Relaxed structures from a DFT study of one Pb atom on free-standing monolayer h-BN with a Stone-Wales defect

They can include metastable forms and reference structures, such as a clean host or a free molecule. Learned potentials proposed many of the starting structures, and made any amorphous part.

A slab (B36N36Pb), relaxed in r2SCAN+rVV10:
73
Lattice="14.9964 0 0 -7.4982 12.9873 0 0 0 14" pbc="T T F"
N 6.798 10.272 5.24
B 6.842 8.87 5.427
N 4.298 10.368 5.434
B 5.554 11.021 5.36
N 5.584 8.192 5.536
N 8.12 8.223 5.637
B 4.332 8.936 5.572
B 7.925 11.063 5.649
N 5.679 12.444 5.603
B 3.098 11.145 5.681
B 5.63 6.798 5.844
B 8.151 6.794 5.83
N 3.09 8.275 5.837
B 9.33 9.006 5.792
N -5.741 10.474 5.829
N 1.833 10.458 5.827
N 3.173 12.587 5.818
B 11.982 0.269 5.865
N 6.897 6.084 5.906
B 1.842 9.019 5.916
B 7.099 12.514 5.908
B 9.412 0.324 5.994
N 9.408 6.084 5.981
B 10.635 6.836 6.042
N -4.409 8.296 5.975
B 0.584 11.187 5.977
N 0.619 12.626 6.036
N 12.023 1.711 6.148
N 9.452 1.762 6.106
B 10.737 2.455 6.146
N 8.181 3.931 6.127
B 9.439 4.639 6.09
B 6.923 4.66 6.116
N 4.39 6.138 6.117
B 3.134 6.871 6.115
N 0.59 8.329 6.112
B -3.19 9.061 6.081
B -0.672 9.051 6.113
N -3.24 10.523 6.116
N -0.69 10.494 6.065
B -1.96 11.218 6.141
B -4.532 11.252 6.109
B 6.854 0.359 6.179
N 6.911 1.796 6.244
B 8.187 2.49 6.166
N 10.704 3.909 6.174
N -3.105 6.114 6.199
B -1.889 6.887 6.249
N -1.926 8.336 6.16
N -1.946 12.66 6.227
N 5.67 3.973 6.31
B 11.941 4.651 6.264
B 0.619 6.903 6.311
B 4.286 0.402 6.387
B 13.27 2.444 6.399
B 5.67 2.531 6.371
N -1.79 3.926 6.434
B 4.432 4.732 6.374
N -0.632 6.185 6.398
N 1.894 6.209 6.392
N -4.558 12.718 6.36
N 0.248 0.581 6.54
N 4.405 1.843 6.527
B 1.771 0.636 6.618
N -0.367 1.89 6.644
B -0.596 4.75 6.558
B 3.23 2.648 6.734
N 3.198 4.077 6.667
B 1.939 4.808 6.653
B 0.756 2.734 6.846
N 0.682 4.135 6.804
N 1.988 2.004 6.906
Pb 7.467 12.135 8.76

A slab (B36N36Pb), relaxed in r2SCAN+rVV10:
73
Lattice="14.9964 0 0 -7.4982 12.9873 0 0 0 14" pbc="T T F"
N 6.783 10.269 5.358
B 6.827 8.868 5.546
B 5.539 11.022 5.492
N 4.284 10.368 5.567
N 5.571 8.192 5.668
N 8.11 8.223 5.738
B 4.319 8.939 5.712
B 7.9 11.078 5.74
N 5.667 12.44 5.727
B 3.088 11.151 5.806
B 8.141 6.794 5.945
B 9.315 8.996 5.931
B 7.103 12.542 5.947
N 3.165 12.595 5.927
B 11.978 0.277 5.96
N 6.888 6.09 6.041
B 5.62 6.802 5.993
N 3.079 8.281 5.992
N -5.769 10.48 6.012
N 1.823 10.467 5.956
B 9.406 0.335 6.099
N 9.402 6.091 6.092
N -4.417 8.304 6.087
B 1.833 9.028 6.063
B 0.575 11.199 6.093
N 0.612 12.637 6.143
N 12.023 1.726 6.21
N 9.448 1.773 6.206
B 10.736 2.465 6.231
B 9.434 4.646 6.201
B 10.629 6.842 6.153
B -3.199 9.073 6.194
B -0.682 9.065 6.244
N -3.251 10.538 6.212
N -0.7 10.507 6.178
B -1.967 11.234 6.239
B -4.531 11.279 6.219
B 6.848 0.372 6.287
B 8.183 2.499 6.282
N 8.176 3.94 6.251
N 10.701 3.92 6.268
B 6.916 4.668 6.259
N -3.111 6.125 6.313
N 4.383 6.149 6.293
B 3.125 6.881 6.293
N -1.936 8.35 6.286
N 0.581 8.342 6.265
N -1.954 12.675 6.324
N 0.284 0.647 6.405
N 6.905 1.808 6.366
B 13.278 2.461 6.444
B 11.937 4.662 6.367
B -1.897 6.9 6.381
N -4.563 12.744 6.408
B 4.28 0.421 6.478
B 5.665 2.543 6.514
N -1.793 3.942 6.534
N 5.665 3.985 6.476
B 0.611 6.918 6.482
B 1.755 0.676 6.619
N -0.354 1.918 6.636
B 4.426 4.744 6.561
N -0.641 6.201 6.555
N 1.886 6.225 6.588
N 4.398 1.857 6.661
B -0.603 4.765 6.707
B 3.223 2.659 6.902
N 3.194 4.092 6.873
B 1.931 4.824 6.858
N 1.978 2.013 7.038
B 0.748 2.749 6.964
N 0.67 4.152 6.994
Pb 8.486 10.516 8.642

A slab (B36N36Pb), relaxed in r2SCAN+rVV10:
73
Lattice="14.9964 0 0 -7.4982 12.9873 0 0 0 14" pbc="T T F"
N 6.782 10.256 5.404
N 4.276 10.351 5.532
N 5.569 8.177 5.647
B 6.829 8.852 5.555
B 5.538 10.983 5.562
N 8.112 8.216 5.748
B 4.314 8.919 5.676
B 3.082 11.137 5.784
B 7.92 11.057 5.753
B 8.143 6.788 5.945
B 9.321 9.004 5.895
N -5.75 10.474 5.921
N 1.819 10.455 5.925
N 5.667 12.393 5.907
N 3.161 12.582 5.923
B 11.964 0.265 6.02
N 6.89 6.081 6.038
B 5.619 6.789 5.98
N 3.075 8.265 5.958
B 1.83 9.015 6.036
B 7.131 12.514 5.997
B 9.403 0.326 6.087
N 9.404 6.083 6.085
B 10.629 6.838 6.144
N -4.416 8.298 6.075
B 0.573 11.189 6.071
N 0.611 12.628 6.124
N 12.024 1.718 6.201
N 9.45 1.763 6.199
B 10.736 2.458 6.219
N 8.178 3.931 6.245
B 9.436 4.638 6.19
N 0.581 8.332 6.25
B -3.199 9.067 6.176
B -0.682 9.055 6.228
N -3.248 10.53 6.19
N -0.7 10.497 6.159
B -1.968 11.224 6.22
B -4.538 11.265 6.163
B 6.848 0.363 6.273
N 0.311 0.665 6.305
B 8.185 2.491 6.277
N 10.703 3.911 6.251
B 6.918 4.659 6.257
N -3.111 6.118 6.304
N 4.382 6.137 6.285
B 3.125 6.87 6.281
N -1.935 8.341 6.273
N -1.952 12.666 6.306
N 6.908 1.799 6.36
B 13.285 2.457 6.412
B 11.939 4.655 6.352
B -1.896 6.892 6.372
N -4.559 12.737 6.375
B 4.282 0.412 6.462
B 5.668 2.534 6.513
N -1.789 3.934 6.515
N 5.668 3.977 6.479
B 0.612 6.909 6.477
B 1.774 0.68 6.56
N -0.338 1.92 6.563
B 4.429 4.735 6.566
N -0.64 6.193 6.55
N 1.887 6.217 6.591
N 4.402 1.848 6.659
B -0.601 4.757 6.699
B 0.755 2.744 6.939
B 3.229 2.652 6.906
N 3.198 4.086 6.889
B 1.934 4.817 6.869
N 1.983 2.006 7.023
N 0.672 4.146 6.997
Pb 5.772 11.843 8.596

A slab (B36N36Pb), relaxed in r2SCAN+rVV10:
73
Lattice="14.9964 0 0 -7.4982 12.9873 0 0 0 14" pbc="T T F"
N 6.768 10.257 5.102
B 5.526 11.013 5.22
B 6.813 8.861 5.316
N 4.274 10.358 5.328
B 7.91 11.072 5.383
N 5.655 12.439 5.396
N 5.558 8.187 5.46
N 8.094 8.216 5.496
B 4.307 8.931 5.489
B 3.074 11.141 5.544
B 9.304 9.002 5.609
N -5.768 10.475 5.602
B 7.097 12.542 5.592
N 3.151 12.586 5.644
B 11.963 0.27 5.656
B 8.125 6.789 5.704
N 1.81 10.456 5.697
B 9.391 0.325 5.818
N 6.873 6.083 5.813
N 9.385 6.082 5.83
B 5.605 6.795 5.772
N -4.432 8.295 5.79
N 3.067 8.273 5.763
B 1.819 9.018 5.813
B 0.561 11.187 5.82
N 12.003 1.716 5.917
N 9.43 1.763 5.925
B 10.717 2.455 5.947
B 9.417 4.637 5.934
B 10.612 6.836 5.873
B -3.211 9.058 5.884
N -3.26 10.521 5.894
N -0.713 10.494 5.895
B -4.555 11.236 5.899
B -1.981 11.217 5.948
N 0.597 12.626 5.865
B 6.834 0.36 6.012
B 8.166 2.488 6.013
N 8.158 3.929 5.991
N 10.682 3.909 5.99
B 6.899 4.657 6.012
N -3.128 6.115 6.027
N -1.949 8.335 5.988
N 0.566 8.33 5.999
B -0.696 9.051 5.961
N -1.967 12.66 6.046
N 0.256 0.621 6.138
N 6.888 1.795 6.098
B 11.919 4.652 6.084
N 4.367 6.138 6.059
B -1.912 6.887 6.092
B 3.11 6.871 6.053
B 4.276 0.405 6.235
B 13.256 2.449 6.163
B 5.648 2.529 6.249
N -1.812 3.929 6.25
N 5.647 3.971 6.219
B 0.594 6.905 6.212
N -4.583 12.709 6.2
B 4.408 4.73 6.306
N -0.657 6.187 6.272
N 1.868 6.211 6.326
B 1.72 0.655 6.369
N 4.38 1.841 6.391
N -0.381 1.896 6.372
B -0.622 4.751 6.422
B 3.201 2.643 6.623
N 3.173 4.074 6.599
B 1.911 4.807 6.583
N 1.955 1.999 6.748
B 0.723 2.732 6.682
N 0.649 4.135 6.706
Pb -4.672 12.13 8.897

A slab (B36N36Pb), relaxed in r2SCAN+rVV10:
73
Lattice="14.9964 0 0 -7.4982 12.9873 0 0 0 14" pbc="T T F"
Pb 0.912 0.484 5.217
N 6.778 10.239 7.169
B 5.54 10.99 7.297
B 7.94 11.065 7.331
B 6.829 8.853 7.426
N 4.291 10.34 7.444
N 5.667 12.42 7.425
B 7.117 12.542 7.472
N 5.578 8.18 7.611
N 8.114 8.211 7.587
B 4.326 8.918 7.632
N -5.74 10.472 7.605
B 3.094 11.128 7.633
B 11.982 0.26 7.663
B 9.326 9.001 7.659
N 3.17 12.576 7.687
B 9.412 0.317 7.849
B 8.146 6.785 7.796
N -4.41 8.291 7.841
N 1.831 10.444 7.798
N 0.317 0.669 7.907
N 12.028 1.714 7.88
N 9.453 1.757 7.94
B 10.739 2.45 7.941
N 6.895 6.078 7.933
N 9.407 6.077 7.893
B 5.627 6.788 7.916
B 10.634 6.832 7.922
N 3.088 8.262 7.912
B 1.84 9.008 7.938
B -3.19 9.055 7.934
N -3.239 10.518 7.93
B 0.582 11.178 7.889
B -4.526 11.252 7.863
N 0.62 12.618 7.907
B 6.856 0.353 8.041
B 8.188 2.482 8.048
N 8.181 3.923 8.049
N 10.706 3.903 8
B 9.438 4.631 7.978
B -0.674 9.042 8.045
N -0.691 10.484 7.963
B -1.959 11.212 7.983
N 6.911 1.789 8.134
B 13.282 2.449 8.097
B 11.942 4.646 8.098
B 6.922 4.65 8.107
N -3.106 6.108 8.067
N -1.928 8.328 8.057
N 0.587 8.319 8.114
N -4.547 12.722 8.088
N -1.943 12.654 8.061
B 4.291 0.398 8.206
B 1.788 0.668 8.24
N -1.787 3.92 8.246
N 4.39 6.129 8.21
B -1.89 6.878 8.152
B 3.131 6.86 8.202
N -0.337 1.901 8.255
B 5.67 2.519 8.308
N 5.672 3.962 8.321
N -0.637 6.174 8.349
B 0.615 6.894 8.324
N 4.402 1.83 8.432
B 4.431 4.717 8.432
B -0.6 4.736 8.468
N 1.887 6.198 8.462
B 3.225 2.623 8.69
B 0.749 2.712 8.685
N 3.194 4.056 8.717
B 1.93 4.789 8.697
N 1.974 1.969 8.775
N 0.664 4.112 8.783

A slab (B36N36Pb), relaxed in r2SCAN+rVV10:
73
Lattice="14.9964 0 0 -7.4982 12.9873 0 0 0 14" pbc="T T F"
Pb 13.634 0.096 5.029
N 6.787 10.254 7.323
B 5.548 11.001 7.401
N 5.678 12.454 7.507
B 6.834 8.861 7.558
N 4.298 10.359 7.564
B 7.94 11.079 7.55
N 5.579 8.189 7.712
N 8.115 8.219 7.738
B 4.329 8.931 7.736
B 7.154 12.559 7.715
B 11.97 0.283 7.828
B 9.326 9.008 7.837
N -5.745 10.481 7.81
B 3.094 11.14 7.764
N 3.17 12.587 7.845
B 8.146 6.791 7.94
N 1.832 10.455 7.925
B 9.407 0.326 8.024
B 5.626 6.795 8.013
N -4.412 8.298 8.022
N 3.089 8.274 8.006
B 1.84 9.017 8.048
B 0.581 11.187 8.04
N 12.024 1.715 8.126
N 9.45 1.763 8.131
N 6.894 6.084 8.05
N 9.406 6.083 8.061
B 10.633 6.837 8.101
B -3.192 9.062 8.116
N -3.243 10.525 8.127
N -0.692 10.493 8.122
B -4.533 11.261 8.086
N 0.616 12.626 8.077
B 6.85 0.359 8.218
B 8.184 2.489 8.221
B 10.736 2.456 8.158
N 8.179 3.929 8.21
N 10.703 3.908 8.209
B 9.437 4.637 8.157
B 6.919 4.657 8.236
N -1.929 8.336 8.22
N 0.587 8.328 8.23
B -0.675 9.05 8.19
B -1.963 11.219 8.168
N 6.907 1.795 8.301
B 11.941 4.649 8.302
N -3.107 6.114 8.253
N 4.387 6.137 8.292
B -1.891 6.885 8.318
B 3.13 6.869 8.287
N -4.561 12.724 8.335
N -1.949 12.661 8.251
B 4.281 0.402 8.408
N 0.279 0.605 8.366
B 13.282 2.443 8.373
N 5.668 3.97 8.439
B 0.615 6.901 8.438
B 5.666 2.527 8.457
N -1.79 3.924 8.466
B 4.428 4.726 8.529
N -0.637 6.183 8.495
N 1.888 6.206 8.55
B 1.758 0.647 8.553
N 4.399 1.838 8.597
N -0.36 1.881 8.597
B -0.6 4.744 8.639
B 3.222 2.636 8.836
N 3.193 4.069 8.817
B 1.93 4.8 8.8
B 0.746 2.719 8.901
N 0.67 4.124 8.922
N 1.978 1.986 8.971

A slab (B36N36Pb), relaxed in r2SCAN+rVV10:
73
Lattice="14.9964 0 0 -7.4982 12.9873 0 0 0 14" pbc="T T F"
Pb -5.508 11.038 5.078
N 6.764 10.264 7.299
B 5.528 11.024 7.408
B 6.817 8.877 7.54
B 7.913 11.104 7.459
N 5.661 12.455 7.53
N 4.28 10.369 7.553
N 5.567 8.204 7.715
N 8.105 8.234 7.703
B 4.316 8.946 7.736
N -5.74 10.498 7.684
B 7.112 12.571 7.67
B 11.973 0.286 7.804
B 9.322 9.008 7.759
B 3.083 11.155 7.752
N 3.16 12.601 7.821
B 8.136 6.805 7.915
N 1.82 10.469 7.919
B 9.401 0.341 7.993
N 6.885 6.101 8.045
N 9.397 6.099 8.022
B 5.616 6.811 8.019
N -4.418 8.312 7.969
N 3.078 8.288 8.015
B 0.573 11.202 8.026
B -4.522 11.288 8.01
N 12.016 1.733 8.06
N 9.441 1.779 8.092
B 10.729 2.471 8.106
B 9.428 4.652 8.118
B 10.625 6.85 8.057
B 1.83 9.033 8.05
B -3.197 9.076 8.079
N -3.247 10.539 8.095
N -0.701 10.508 8.109
B -1.967 11.236 8.143
N 0.608 12.642 8.052
B 6.843 0.376 8.19
N 0.282 0.641 8.227
B 8.177 2.504 8.191
N 8.17 3.945 8.183
N 10.695 3.925 8.159
B 6.911 4.673 8.226
N -3.116 6.13 8.214
N 0.577 8.344 8.232
N -1.938 8.351 8.198
B -0.684 9.066 8.18
N -1.957 12.677 8.22
N 6.899 1.812 8.276
B 13.272 2.462 8.304
B 11.932 4.665 8.257
N 4.379 6.153 8.306
B -1.9 6.901 8.293
B 3.121 6.885 8.301
N -4.567 12.742 8.277
B 4.275 0.42 8.37
B 5.658 2.542 8.441
N -1.799 3.941 8.417
N 5.66 3.986 8.435
B 0.605 6.917 8.439
B 1.749 0.671 8.464
N -0.363 1.909 8.495
B 4.419 4.741 8.535
N -0.647 6.199 8.481
N 4.391 1.854 8.573
B -0.611 4.76 8.613
N 1.877 6.222 8.562
B 3.211 2.648 8.816
B 0.735 2.734 8.848
N 3.183 4.082 8.819
B 1.919 4.814 8.802
N 1.965 1.998 8.922
N 0.657 4.139 8.905

A slab (B36N36Pb), relaxed in r2SCAN+rVV10:
73
Lattice="14.9964 0 0 -7.4982 12.9873 0 0 0 14" pbc="T T F"
N 6.81 10.362 5.412
N 8.109 8.266 5.495
B 6.837 8.938 5.462
B 8.013 11.143 5.505
B 8.117 6.826 5.628
N 5.588 8.24 5.563
B 9.339 9.04 5.57
N -5.683 10.501 5.609
N 6.866 6.102 5.703
N 9.37 6.116 5.716
B 5.604 6.809 5.675
B 10.603 6.871 5.705
N -4.406 8.32 5.669
N 3.099 8.286 5.721
B 4.351 8.983 5.656
N 4.351 10.424 5.746
B 5.606 11.102 5.741
N 4.355 6.109 5.788
N -3.142 6.158 5.767
N -0.64 6.168 5.844
B 3.108 6.845 5.776
B -1.895 6.886 5.783
B 0.61 6.878 5.824
N -1.906 8.333 5.779
N 0.604 8.322 5.803
B -0.651 9.046 5.834
B 1.86 9.029 5.798
B -3.165 9.057 5.77
N 8.131 3.951 5.93
B 6.873 4.667 5.872
B 9.381 4.673 5.862
B 11.866 4.717 5.891
N 1.858 6.144 5.852
N -3.185 10.502 5.902
N -0.652 10.486 5.928
N 1.869 10.473 5.885
B 3.133 11.178 5.903
B 8.14 2.512 6.039
N -1.883 4.026 6.021
N 5.62 3.958 5.999
N 10.637 3.957 5.961
B -0.629 4.734 6.01
B 1.868 4.713 6.038
B 4.364 4.679 5.964
B -4.459 11.228 5.956
B -1.916 11.204 5.992
B 0.615 11.193 5.962
B 6.872 0.36 6.098
B 9.422 0.35 6.074
N 6.879 1.801 6.104
N 9.407 1.793 6.084
B 5.617 2.52 6.13
B 10.665 2.509 6.104
N 3.116 3.984 6.127
N 5.772 12.5 6.149
N -1.902 12.641 6.113
N 0.644 12.632 6.055
N 3.206 12.621 6.051
B 12.009 0.33 6.168
B 4.331 0.368 6.245
N 0.622 4.02 6.171
B 7.346 12.506 6.214
N 4.359 1.815 6.284
N 11.938 1.796 6.286
N -4.448 12.647 6.326
B 3.113 2.56 6.364
B 13.134 2.641 6.427
B 0.609 2.645 6.644
N 1.879 1.887 6.697
B 1.875 0.425 6.791
N -0.676 2.122 6.994
N -6.844 12.815 7.321
Pb 14.081 0.683 8.588

A slab (B36N36Pb), relaxed in r2SCAN+rVV10:
73
Lattice="14.9964 0 0 -7.4982 12.9873 0 0 0 14" pbc="T T F"
B 4.348 4.696 5.642
N 1.84 6.149 5.582
N 4.34 6.135 5.557
N 6.845 6.129 5.62
N -0.661 6.15 5.649
B 5.589 6.847 5.608
B 0.587 6.871 5.613
B 3.09 6.865 5.569
N 0.581 8.316 5.635
N 3.085 8.308 5.621
N 3.1 3.988 5.749
N 5.598 3.97 5.686
N 8.102 3.966 5.741
B 1.847 4.712 5.725
B 6.851 4.685 5.666
B 9.356 4.68 5.746
N -3.157 6.141 5.683
N 9.347 6.128 5.683
B 8.094 6.846 5.684
B -1.912 6.871 5.67
B 10.592 6.856 5.702
N -1.923 8.321 5.716
N 5.578 8.284 5.713
B -0.668 9.037 5.716
B 1.834 9.032 5.671
N 6.851 1.811 5.831
B 5.601 2.533 5.821
B 8.109 2.525 5.826
B -0.651 4.707 5.79
B 11.847 4.695 5.778
N -4.41 8.302 5.78
N 8.085 8.289 5.809
B -3.171 9.042 5.831
B 4.331 9.02 5.76
N -0.674 10.478 5.8
N 1.834 10.471 5.773
B 0.585 11.194 5.804
B 6.843 0.37 5.871
B 9.35 0.362 5.926
N 9.359 1.806 5.939
N -1.904 3.988 5.857
N 0.61 4.005 5.897
N 10.605 3.961 5.852
B 6.813 8.976 5.921
B 9.339 8.997 5.915
B -1.92 11.2 5.924
B 3.085 11.183 5.927
N 0.593 12.635 5.851
N 4.352 1.825 5.993
B 10.62 2.517 6.028
B 3.112 2.577 6.037
N 4.326 10.442 5.986
N -3.185 10.49 6.001
N -1.913 12.641 5.952
N 3.091 12.624 6.019
B 4.352 0.384 6.119
N -5.662 10.416 6.245
N 11.864 1.805 6.31
B 13.122 2.591 6.265
B -4.418 11.208 6.275
B 11.836 0.315 6.371
B 0.608 2.633 6.387
N 6.788 10.356 6.352
B 5.524 11.141 6.425
N 1.902 1.922 6.466
N -4.381 12.67 6.467
N -0.639 2.038 6.703
B 8.048 10.908 6.659
N 5.451 12.507 6.812
B 2.092 0.601 6.997
B -6.729 12.159 7.661
N 1.287 0.212 8.2
Pb 13.821 0.847 8.443

A slab (B36N36Pb), relaxed in r2SCAN+rVV10:
73
Lattice="14.9964 0 0 -7.4982 12.9873 0 0 0 14" pbc="T T F"
Pb 14.842 0.112 5.27
N -0.563 1.938 6.323
N 5.544 12.497 6.34
N 11.889 1.784 6.44
B 11.869 0.32 6.481
B 13.148 2.537 6.481
N 9.372 1.795 6.622
B 10.636 2.506 6.56
N 8.115 3.961 6.627
N 10.619 3.957 6.626
B 6.864 4.68 6.639
B 9.357 0.354 6.702
N 6.865 1.804 6.726
B 5.618 2.528 6.733
B 8.121 2.517 6.655
B 0.624 2.596 6.705
N -1.888 3.98 6.703
N 3.113 3.991 6.699
N 5.612 3.968 6.653
B 4.362 4.694 6.68
B 9.368 4.676 6.653
B 11.86 4.69 6.715
N 4.349 6.131 6.705
N 6.856 6.123 6.652
N 9.358 6.124 6.717
B 5.598 6.834 6.685
B 8.107 6.836 6.716
N 5.583 8.269 6.711
B 5.54 11.134 6.679
N 3.101 12.615 6.685
B 6.853 0.364 6.81
N 4.368 1.818 6.839
B 3.128 2.557 6.774
N 0.619 4.024 6.833
B -0.647 4.713 6.799
B 1.864 4.72 6.802
N -3.149 6.138 6.808
N 1.85 6.153 6.831
B 3.097 6.854 6.788
B 10.6 6.854 6.806
N 3.082 8.288 6.828
N 8.098 8.28 6.798
B 4.328 8.991 6.796
B 6.831 8.964 6.761
N 4.309 10.42 6.81
B 3.079 11.174 6.78
N 0.601 12.628 6.798
N 1.88 1.852 6.872
N -0.658 6.155 6.866
B -1.909 6.871 6.877
B 0.593 6.868 6.882
N -4.407 8.301 6.905
N -1.919 8.317 6.947
N 0.584 8.309 6.916
B -0.665 9.031 6.948
B 1.835 9.02 6.876
B 9.341 9.007 6.938
N 6.806 10.401 6.851
N -0.67 10.473 6.949
N 1.829 10.461 6.853
B 0.585 11.188 6.87
N -1.9 12.637 6.923
B 4.36 0.379 7.001
B -3.168 9.04 6.985
B -1.918 11.198 6.996
N -3.183 10.489 7.082
N -5.683 10.447 7.175
B -4.428 11.224 7.233
B 7.995 11.012 7.324
N -4.385 12.681 7.299
B 2.017 0.621 7.631
B -7.009 12.404 8.208
N 1.087 0.41 8.73

A slab (B36N36Pb), relaxed in r2SCAN+rVV10:
73
Lattice="14.9964 0 0 -7.4982 12.9873 0 0 0 14" pbc="T T F"
Pb 5.622 12.617 5.531
N 5.623 12.624 8.303
B 11.859 0.365 8.391
B 14.383 0.365 8.391
N -0.625 1.803 8.443
N 11.87 1.803 8.443
B 13.121 2.525 8.442
B 3.121 11.18 8.449
B 5.623 11.167 8.396
B 8.124 11.18 8.449
N -6.873 12.624 8.447
N 3.122 12.624 8.447
B 1.876 0.359 8.455
B 4.373 0.358 8.46
B 6.872 0.358 8.46
B 9.369 0.359 8.455
N 1.874 1.801 8.453
N 4.373 1.801 8.458
N 6.872 1.801 8.459
N 9.371 1.801 8.455
B 0.626 2.525 8.452
B 3.124 2.523 8.456
B 5.622 2.523 8.458
B 8.121 2.523 8.457
B 10.619 2.525 8.453
N -1.876 3.966 8.454
N 0.624 3.966 8.458
N 3.123 3.966 8.459
N 5.623 3.966 8.46
N 8.122 3.966 8.46
N 10.621 3.966 8.46
B -0.626 4.688 8.455
B 1.874 4.688 8.459
B 4.373 4.687 8.46
B 6.872 4.687 8.461
B 9.371 4.688 8.461
B 11.871 4.688 8.456
N -3.125 6.13 8.458
N -0.626 6.13 8.457
N 1.873 6.13 8.462
N 4.373 6.13 8.464
N 6.872 6.13 8.465
N 9.372 6.13 8.464
B -1.876 6.852 8.457
B 0.624 6.852 8.46
B 3.123 6.851 8.464
B 5.623 6.851 8.464
B 8.122 6.851 8.465
B 10.621 6.852 8.461
N -4.375 8.295 8.463
N -1.876 8.295 8.459
N 0.624 8.295 8.461
N 3.123 8.294 8.467
N 5.623 8.294 8.464
N 8.122 8.294 8.469
B -3.125 9.016 8.46
B -0.626 9.016 8.459
B 1.873 9.016 8.462
B 4.372 9.014 8.462
B 6.873 9.014 8.463
B 9.372 9.016 8.464
N -5.625 10.459 8.462
N -3.126 10.459 8.461
N -0.626 10.459 8.461
N 1.874 10.459 8.461
N 4.372 10.458 8.452
N 6.873 10.458 8.452
B -4.375 11.181 8.461
B -1.876 11.181 8.46
B 0.623 11.181 8.46
N -4.375 12.624 8.462
N -1.876 12.624 8.461
N 0.623 12.624 8.462
